Relaxed structures: amorphous C57B43 at 2.719 g/cm³

A learned potential made each cell by melting and quenching, and DFT then relaxed it at 0 K.

A cell of the glass, at a fixed density (B44C58), relaxed in r2SCAN+rVV10:
102
Lattice="8.9459 0 0 0 8.9459 0 0 0 8.9459" pbc="T T T"
C 4.478 2.851 0.108
B 3.59 0.181 0.153
B 1.132 0.019 0.35
C 6.766 4.02 0.368
C 0.318 4.878 0.581
C 5.79 8.014 0.601
C 6.839 0.183 0.886
C 8.797 2.537 0.865
C 1.405 2.854 0.913
C 6.493 6.679 0.897
B 8.282 8.508 0.92
C 8.171 3.864 0.972
C 8.006 6.982 0.977
C 3.45 5.997 1.171
B 5.915 5.147 1.273
C 4.514 8.583 1.339
C 3.985 3.357 1.56
C 4.409 4.884 1.73
C 0.565 0.295 1.78
C 0.722 5.599 1.789
B 2.078 6.191 1.876
B 7.085 4.083 2.007
B 3.578 7.466 1.987
B 8.592 1.507 2.061
B 2.412 3.202 2.097
B 6.421 0.871 2.203
C 8.555 6.392 2.281
C 4.903 0.642 2.375
B 4.884 2.363 2.451
B 7.081 5.777 2.503
C 2.155 7.599 2.508
C 6.511 2.871 2.689
C 1.019 8.422 2.946
C 7.403 1.712 3.081
C 4.34 5.197 3.256
C 8.724 7.52 3.27
B 4.678 6.761 3.39
C 6.222 6.811 3.551
B 4.258 0.7 3.769
C 2.223 3.438 3.833
B 7.298 7.916 3.791
B 5.698 3.167 3.932
B 2.922 4.916 3.892
B 3.089 7.358 3.862
C 4.455 2.217 4.13
C 6.549 5.555 4.17
B 1.435 0.255 4.294
C 5.38 4.633 4.278
C 7.073 1.564 4.57
C 2.362 6.126 4.648
C 3.057 8.838 4.554
C 3.264 2.754 4.666
B 8 5.568 4.726
C 8.658 7.04 4.732
B 4.664 8.12 4.765
C 1.153 3.608 4.921
B 6.501 8.925 4.945
B 5.627 1.742 5.113
B 0.88 6.057 5.114
C 0.097 4.548 5.24
C 0.426 0.721 5.392
B 8.189 1.781 5.622
B 8.389 8.353 5.591
B 4.681 4.771 5.683
C 2.937 2.582 6.011
B 3.376 5.956 5.98
C 4.455 7.162 6.031
B 3.245 8.251 6.026
C 1.675 3.154 6.166
B 6.694 8.385 6.603
B 1.156 0.51 6.745
C 5.392 1.781 6.655
C 8.514 4.191 6.715
C 7.814 2.784 6.922
C 5.604 7.018 6.892
B 3.87 1.922 7.04
C 5.358 4.342 6.974
C 2.131 8.326 7.059
C 6.203 3.008 7.214
B 1.382 6.873 7.153
C 8.176 8.11 7.168
B 7.823 5.509 7.268
C 6.106 5.69 7.26
C 5.996 0.649 7.447
B 0.932 3.738 7.365
C 2.541 5.879 7.355
C 8.786 6.779 7.352
C 0.859 1.259 8.047
B 4.156 3.997 8.046
B 5.565 8.215 7.961
B 8.591 0.251 8.193
B 2.637 4.647 8.186
C 8.439 1.955 8.32
C 3.55 1.647 8.561
B 6.732 5.478 8.646
C 2.413 8.147 8.59
B 6.754 1.321 8.704
C 6.062 2.786 8.758
B 8.544 6.059 8.772
B 2.921 6.604 8.758
B 2.048 1.842 8.904
C 1.386 4.05 8.863

A cell of the glass, at a fixed density (B42C56), relaxed in r2SCAN+rVV10:
98
Lattice="8.8282 0 0 0 8.8282 0 0 0 8.8282" pbc="T T T"
C 2.253 0.306 0.107
C 2.066 1.794 0.12
B 7.331 3.582 0.12
B 4.559 3.347 0.185
B 0.395 2.437 0.324
C 0.392 5.21 0.28
B 1.902 5.617 0.321
C 6.28 6.586 0.35
B 4.726 7.407 0.376
B 5.046 1.636 0.632
B 6.491 8.389 0.557
C 8.321 1.184 0.669
C 5.982 2.972 0.651
B 3.369 2.336 0.884
C 8.669 3.927 0.919
C 8.809 6.612 1.068
B 1.685 8.741 1.503
C 2.598 5.267 1.704
B 6.562 5.885 1.743
B 2.611 6.785 1.812
C 1.099 7.381 1.768
C 3.96 7.549 1.832
C 7.641 1.194 1.965
C 4.133 1.471 1.97
B 6.612 2.459 1.972
C 6.679 8.766 2.119
B 3.415 0.141 2.197
B 0.321 3.179 2.167
B 3.979 4.699 2.169
C 7.973 6.292 2.305
B 3.473 2.998 2.527
B 1.408 4.713 2.602
C 5.412 5.35 2.598
B 5.477 0.808 2.692
C 1.749 3.223 2.926
B 4.732 6.81 2.944
C 2.058 0.415 2.954
C 8.09 2.263 2.969
B 7.399 7.666 2.991
C 1.112 7.1 3.239
C 0.26 5.744 3.29
B 2.089 1.86 3.533
B 6.538 2.973 3.603
C 5.84 4.476 3.846
C 1.769 8.145 3.911
C 5.461 1.554 3.999
B 4.34 3.997 3.973
B 4.083 2.277 4.103
C 4.813 7.355 4.376
C 7.926 2.179 4.469
B 1.859 3.789 4.55
C 8.475 5.262 4.625
C 7.416 7.837 4.577
C 3.15 4.687 4.741
C 2.682 2.09 4.907
B 6.996 4.697 4.858
B 6.55 1.51 5.003
C 5.975 7.631 5.032
B 8.041 0.438 5.082
B 8.377 6.722 5.267
C 2.438 8.331 5.278
B 3.581 3.31 5.406
C 0.568 4.215 5.381
C 3.663 7.286 5.396
B 2.891 5.935 5.507
B 3.029 0.883 5.701
C 8.469 3.054 5.722
C 0.307 0.597 6.191
C 7.123 3.796 6.242
C 0.648 7.023 6.276
C 1.31 8.333 6.424
C 5.725 7.655 6.485
C 6.554 1.268 6.565
B 0.524 2.061 6.638
B 6.01 2.751 6.564
C 1.76 6.04 6.585
C 4.414 2.809 6.74
C 4.375 7.289 6.677
C 1.06 4.751 6.765
C 3.944 1.236 6.862
B 5.366 0.387 7.106
B 7.887 0.701 7.143
B 6.776 6.734 7.166
C 8.332 6.64 7.251
B 2.115 3.824 7.52
C 7.347 4.45 7.647
C 3.807 3.951 7.72
C 8.679 5.204 7.675
B 4.649 5.262 7.781
C 1.431 2.504 7.858
C 6.191 5.512 7.901
C 3.904 6.72 7.927
B 1.887 8.113 7.867
C 2.37 6.583 7.967
B 3.73 0.571 8.241
C 7.915 0.173 8.619
C 5.201 0.23 8.707
B 7.994 7.382 8.738

A cell of the glass, at a fixed density (B44C58), relaxed in r2SCAN+rVV10:
102
Lattice="8.9459 0 0 0 8.9459 0 0 0 8.9459" pbc="T T T"
B 8.778 6.278 0.076
C 1.35 6.94 0.12
B 0.762 4.064 0.295
B 1.085 8.447 0.288
C 4.241 2.688 0.391
B 6.188 6.936 0.423
C 6.879 1.436 0.587
B 5.438 3.812 0.574
B 8.072 2.318 0.948
C 7.631 6.845 0.885
C 4.451 1.298 1.007
C 5.229 7.972 0.973
C 3.439 5.858 1.321
C 0.215 8.906 1.445
C 5.854 1.315 1.642
B 1.795 6.085 1.575
C 1.09 4.619 1.692
B 4.055 7.317 1.688
C 3.37 0.791 1.871
B 8.029 7.956 1.893
C 6.141 3.813 1.97
B 6.055 8.767 2.032
C 7.7 3.262 2.148
C 0.746 0.956 2.233
B 2.17 1.65 2.157
C 3.225 8.456 2.316
B 8.644 4.514 2.401
C 4.278 5.727 2.542
B 5.914 2.466 2.689
B 5.564 4.958 2.816
B 1.77 4.004 2.944
C 1.456 6.932 2.972
C 2.604 2.79 3.057
C 7.074 8.305 3.151
C 2.278 8.089 3.298
C 0.099 1.266 3.487
B 8.272 2.606 3.49
C 8.314 5.426 3.629
B 6.784 5.756 3.824
B 7.753 0.528 3.942
B 3.864 6.458 3.863
B 0.234 6.704 3.875
B 2.266 5.997 3.951
B 3.629 2.974 4.143
C 5.324 2.389 4.159
C 6.553 7.255 4.203
B 0.284 4.344 4.488
C 1.783 4.684 4.515
C 5.707 4.838 4.628
C 2.191 8.768 4.593
B 0.967 0.799 4.694
B 5.084 7.436 4.711
C 5.745 1.127 4.782
C 8.243 3.242 4.862
C 4.853 0.064 5.117
C 5.668 3.432 5.091
B 7.355 4.521 5.07
B 3.384 0.594 5.206
C 2.918 3.965 5.246
C 8.809 7.294 5.262
C 7.119 0.964 5.355
B 4.702 5.889 5.445
C 7.382 7.403 5.516
B 8.307 2.141 5.945
B 2.228 7.796 5.957
C 0.605 1.229 6.103
C 3.545 5.053 6.072
C 6.987 8.682 6.227
C 3.262 1.589 6.354
B 2.617 2.996 6.413
C 0.783 7.43 6.381
C 5.505 8.62 6.534
C 5.63 3.019 6.553
C 7.332 4.939 6.551
B 7.117 6.397 6.746
B 4.88 7.212 6.801
B 1.864 1.263 6.941
B 4.612 1.868 7.068
C 3.305 7.568 7.102
B 0.336 8.935 7.104
B 6.981 2.242 7.199
B 6.033 4.31 7.271
C 8.295 4.295 7.371
C 3.025 5.095 7.45
C 8.322 2.921 7.564
B 0.734 6.401 7.593
C 7.704 8.78 7.58
C 2.632 3.747 7.748
C 5.335 0.615 7.75
B 2.514 6.506 7.94
C 5.92 6.559 7.878
C 0.236 5.023 8.149
C 6.745 0.985 8.152
B 3.212 8.685 8.153
C 1.807 0.47 8.302
B 7.468 7.362 8.259
C 5.465 5.091 8.474
C 0.224 2.649 8.841
C 2.957 2.866 8.833
C 4.537 0.101 8.93
B 1.652 1.935 8.892
B 3.96 5.385 8.856

A cell of the glass, at a fixed density (B42C56), relaxed in r2SCAN+rVV10:
98
Lattice="8.8282 0 0 0 8.8282 0 0 0 8.8282" pbc="T T T"
C 7.679 1.603 0.085
C 4.841 5.733 0.054
C 1.413 0.9 0.258
C 5.451 1.968 0.333
B 8.425 7.247 0.557
C 0.142 1.584 0.74
B 5.633 8.176 0.688
C 6.762 2.363 0.809
C 0.952 6.477 0.859
B 2.916 4.637 0.999
C 8.457 4.325 1.083
B 4.198 2.036 1.25
B 2.429 1.567 1.26
C 4.004 5.776 1.336
B 0.497 2.966 1.408
C 1.596 0.037 1.475
C 8.059 8.309 1.531
C 3.372 7.1 1.595
C 0.457 5.365 1.681
C 1.875 7.377 1.707
B 7.204 3.486 1.825
C 4.238 8.152 1.823
C 6.763 8.62 1.81
C 0.243 0.413 2.029
B 3.603 0.672 2.047
C 1.797 2.715 2.225
C 4.113 3.239 2.204
C 2.728 3.865 2.276
C 5.079 5.436 2.43
C 5.301 4.082 2.472
B 5.589 7.863 2.647
C 4.259 1.846 2.913
C 6.396 0.381 3.119
B 0.91 5.443 3.171
C 1.45 7.049 3.184
C 5.83 6.405 3.258
B 6.33 3.356 3.407
C 0.099 0.526 3.53
C 2.417 4.686 3.48
B 5.64 1.667 3.597
C 1.836 2.278 3.758
B 2.598 6.163 3.795
B 7.383 6.24 3.829
B 3.115 1.407 3.881
C 7.53 0.175 4.044
B 7.952 3.635 4.076
C 8.521 5.135 4.14
C 0.633 7.945 4.125
C 0.587 1.739 4.189
C 7.974 7.549 4.327
B 5.014 6.937 4.59
B 2.323 3.627 4.668
B 5.415 2.911 4.844
C 6.632 3.913 4.846
C 3.463 6.847 4.862
C 3.487 0.65 5.137
C 8.522 2.254 5.145
B 2.724 8.201 5.213
B 7.394 1.156 5.421
C 5.877 1.539 5.524
C 4.054 3.332 5.514
C 1.232 8.063 5.506
B 0.357 5.199 5.613
B 7.191 8.107 5.573
B 3.088 2.034 5.83
C 5.692 7.739 5.759
B 4.848 0.34 5.923
C 1.47 4.126 5.89
B 0.134 3.398 6.09
C 6.72 4.537 6.064
B 3.218 6.195 6.203
B 4.203 4.746 6.264
B 5.11 2.426 6.529
C 5.607 5.197 6.641
B 1.03 6.968 6.672
B 0.62 0 6.771
C 7.835 0.153 6.815
C 7.982 4.377 6.812
B 5.779 6.746 6.99
C 2.312 2.016 7.162
B 8.673 5.854 7.208
B 1.891 3.51 7.316
C 2.588 6.91 7.465
B 8.311 7.572 7.465
C 4.355 0.468 7.611
C 1.754 0.653 7.655
B 3.353 5.454 7.749
B 3.015 8.448 7.666
B 3.719 1.902 7.785
C 7.051 0.757 7.949
C 4.933 2.916 8.008
B 5.011 4.491 7.994
B 1.388 5.833 8.311
B 7.35 6.483 8.336
C 5.63 0.63 8.419
C 2.269 4.51 8.421
B 8.092 4.856 8.405
C 5.729 6.874 8.578

A cell of the glass, at a fixed density (B44C58), relaxed in r2SCAN+rVV10:
102
Lattice="8.9459 0 0 0 8.9459 0 0 0 8.9459" pbc="T T T"
B 7.035 1.581 0.178
C 0.875 1.861 0.216
B 3.228 3.563 0.337
C 7.8 5.898 0.336
C 4.745 3.632 0.457
C 3.36 0.843 0.566
C 6.578 6.744 0.616
C 7.619 2.973 0.685
B 7.994 7.455 0.783
C 0.117 2.88 1.035
B 0.796 0.551 1.056
B 4.176 5.14 1.083
C 1.531 5.329 1.228
C 6.215 0.984 1.251
C 2.232 0.192 1.429
B 4.729 0.668 1.377
C 2.741 4.504 1.517
B 0.336 4.407 1.56
C 8.457 8.709 1.591
B 7.45 5.006 1.687
B 5.352 3.22 1.792
B 1.395 6.775 1.834
C 6.892 3.5 1.925
C 6.365 6.154 1.997
C 8.925 7.343 2.123
C 2.438 7.862 2.228
C 7.129 0.463 2.32
C 5.074 5.577 2.35
B 0.326 2.909 2.642
B 2.854 3.328 2.627
C 3.772 7.599 2.631
C 4.765 8.63 2.617
B 1.986 0.951 2.893
C 4.306 2.751 2.902
B 6.932 7.115 3.049
B 8.518 4.473 3.077
C 1.688 2.441 3.236
C 7.673 3.034 3.239
C 6.152 8.409 3.24
B 7.906 1.443 3.313
C 3.919 6.354 3.351
B 4.253 1.235 3.464
C 8.453 7.006 3.522
C 1.875 8.488 3.675
B 5.094 5.049 3.769
B 2.98 5.093 3.797
B 0.331 8.288 3.962
C 4.101 3.835 4.057
C 8.438 5.636 4.07
C 8.629 0.659 4.482
C 3.604 0.76 4.843
B 1.598 2.539 4.82
B 7.195 2.998 4.775
B 3.842 7.037 4.784
C 6.142 8.561 4.783
C 2.871 8.35 4.865
C 1.98 5.129 4.979
B 5.604 2.481 5.147
C 5.662 5.463 5.135
B 5.167 0.833 5.174
B 7.383 0.282 5.314
C 0.422 1.618 5.423
C 4.086 3.174 5.434
C 8.028 5.496 5.437
C 3.087 1.975 5.539
C 1.554 3.909 5.532
C 8.18 2.44 5.942
B 6.766 4.815 5.948
C 4.714 6.315 5.879
B 1.799 6.267 5.979
B 5.641 7.625 5.955
C 2.212 7.749 6.13
C 7.22 1.304 6.553
C 5.733 1.568 6.591
B 8.81 6.264 6.551
B 5.327 3.072 6.723
C 1.023 1.052 6.769
B 0.935 8.478 6.759
B 2.526 1.597 6.983
C 1.196 3.865 7.043
B 3.809 3.882 6.952
C 8.797 3.057 7.242
B 4.265 5.587 7.234
C 8.653 7.669 7.207
B 4.932 0.443 7.355
C 6.481 4.283 7.361
B 1.087 5.393 7.405
C 5.872 8.107 7.45
B 2.819 8.027 7.53
B 7.406 8.533 7.507
C 2.535 3.238 7.718
C 0.172 1.676 7.845
C 3.435 0.48 7.93
C 7.759 1.025 7.932
B 5.151 4.067 8.034
B 7.627 3.63 8.134
B 0.028 6.472 8.334
C 2.795 6.792 8.468
B 5.467 7.114 8.57
B 2.418 2.011 8.811
C 1.555 6.115 8.849
C 4.109 6.283 8.823
